Relaxed structures from a DFT study of the etch step *InF2 + HF(g) → *InF2-F + H (on 1 O) (HF splitting its H-F bond) on fluorinated bixbyite In2O3(111), with 3.4 bridging F per nm²

They can include metastable forms, forms that only their symmetry keeps from distorting, and reference structures, such as a clean host or a free molecule. Many lattices were held, and may come from another functional. Learned potentials proposed many of the starting structures, and made any amorphous part.

A slab (13 F, 1 H, 48 In and 66 O atoms), relaxed in r2SCAN+rVV10 with the first 43 atoms held:
128
Lattice="14.3236 0 0 -7.1618 12.4046 0 0 0 25" pbc="T T F"
F 4.151 0.143 6.001
F 12.12 3.526 6
F 5.206 8.733 6
F -0.077 6.39 6.285
F 1.662 9.144 6.285
F -1.592 9.274 6.285
O 3.451 6.006 6.653
O -3.689 6.41 6.653
O 0.23 12.391 6.653
O 8.844 3.03 6.839
O 5.36 3.228 6.839
O 7.274 6.145 6.839
O 10.521 0.148 6.889
O 2.026 3.216 6.889
O 8.93 9.039 6.889
In -1.907 5.341 7.19
In 3.485 8.084 7.189
In -1.586 11.382 7.19
In 3.672 1.929 7.34
In 7.034 1.99 7.258
In 10.812 2.217 7.339
In 9.079 5.097 7.258
In 5.366 5.315 7.258
In 6.993 8.256 7.339
In -0.003 8.269 7.433
In 1.715 5.209 7.535
In -3.512 8.311 7.536
In 1.789 11.287 7.535
In 0.351 2.24 7.654
In -5.401 10.977 7.654
In 5.042 11.591 7.654
O 1.878 0.639 7.798
O 12.827 1.309 7.797
O 6.772 10.455 7.797
O -0.246 4.362 8.107
O 3.502 10.012 8.106
O -3.265 10.432 8.107
O 5.278 0.785 8.201
O 11.001 4.179 8.202
O 5.2 7.438 8.201
O -1.668 7.31 8.318
O 1.661 7.307 8.317
O -0.001 10.191 8.318
O 7.316 2.248 9.332
O 5.454 4.948 9.332
O 8.725 5.218 9.334
O 10.55 1.852 9.541
O 7.452 8.219 9.536
O 3.474 2.343 9.553
O 1.931 4.866 9.728
O -3.91 8.294 9.717
O 1.965 11.649 9.709
O -5.565 11.154 9.849
O 5.259 11.643 9.831
O 0.291 2.013 9.853
In 2.051 0.881 10.207
In 5.413 1.291 10.216
In 12.527 1.345 10.155
In 10.502 4.056 10.215
In 5.572 7.069 10.212
In 6.878 10.182 10.153
In 0.011 4.119 10.345
In -3.586 10.339 10.327
In 3.567 10.332 10.316
In 7.171 4.14 10.374
In 8.753 1.206 10.477
In 3.834 4.223 10.475
In 1.777 6.921 10.488
In 8.902 6.988 10.483
In -2.057 7.392 10.485
In 0.264 10.492 10.48
O -0.302 6.215 10.82
O 1.879 9.025 10.788
O -1.613 9.532 10.803
O 5.18 9.039 10.941
O -1.915 3.397 10.957
O -3.283 12.388 10.968
O 6.857 0.045 11.141
O 10.844 5.934 11.145
O 3.766 6.44 11.131
O 5.619 3.046 11.388
O 8.896 3.335 11.399
O 7.002 6.04 11.396
O 12.609 0.927 12.276
O 7.174 10.462 12.293
O 1.628 1.018 12.417
O 9.108 0.838 12.477
O 3.381 4.118 12.484
O 9.036 7.489 12.489
O -3.894 10.232 12.543
O 3.606 10.657 12.506
O 0.263 3.852 12.643
O 1.483 6.978 12.82
O -1.863 7.622 12.848
O 0.367 10.211 12.836
In -0.34 6.013 13.016
In 2.1 9.092 12.987
In -1.772 9.686 13.003
In -1.749 3.04 13.127
In 5.361 9.399 13.116
In -3.657 12.362 13.145
In 7.115 12.371 13.154
In 7.324 0.006 13.347
In 3.552 6.092 13.341
In -3.667 6.351 13.35
In 10.823 0.166 13.452
In 2.011 2.997 13.536
In 8.961 2.962 13.487
In 5.305 3.191 13.476
In 7.307 6.298 13.485
In 8.744 9.307 13.478
O -2.022 5.048 13.784
O 3.786 8.154 13.789
O -1.776 11.613 13.8
O 7.078 2.112 13.926
O 8.98 5.059 13.913
O 5.506 5.256 13.912
O 3.764 1.854 14.002
O 10.865 2.237 14.045
O 6.924 8.316 14.044
F 5.463 11.412 14.315
F -5.594 11.407 14.362
F -0.536 1.606 14.557
F 2.287 4.916 14.665
F -4.116 8.155 14.668
F 1.949 11.883 14.657
H 0.449 2.075 15.357
F 1.319 2.496 15.603
